Relaxed crystal structures

MgTeO4 (P21/c), relaxed in r2SCAN:
{"group": "P2_1/c", "cell": {"a": 6.169, "b": 4.675, "c": 5.561, "beta": 123.46}, "sites": [["Te", "2a", 0, 0, 0], ["Mg", "2b", 0.5, 0, 0], ["O", "4e", 0.146, 0.2805, 0.3177], ["O", "4e", 0.6786, 0.3216, 0.3121]]}

MgTeO4 (Cmcm), relaxed in r2SCAN:
{"group": "Cmcm", "cell": {"a": 5.676, "b": 8.679, "c": 6.441}, "sites": [["Mg", "4a", 0, 0, 0], ["Te", "4c", 0, 0.348, 0.25], ["O", "8f", 0, 0.2328, 0.0175], ["O", "8g", 0.2553, 0.4787, 0.25]]}
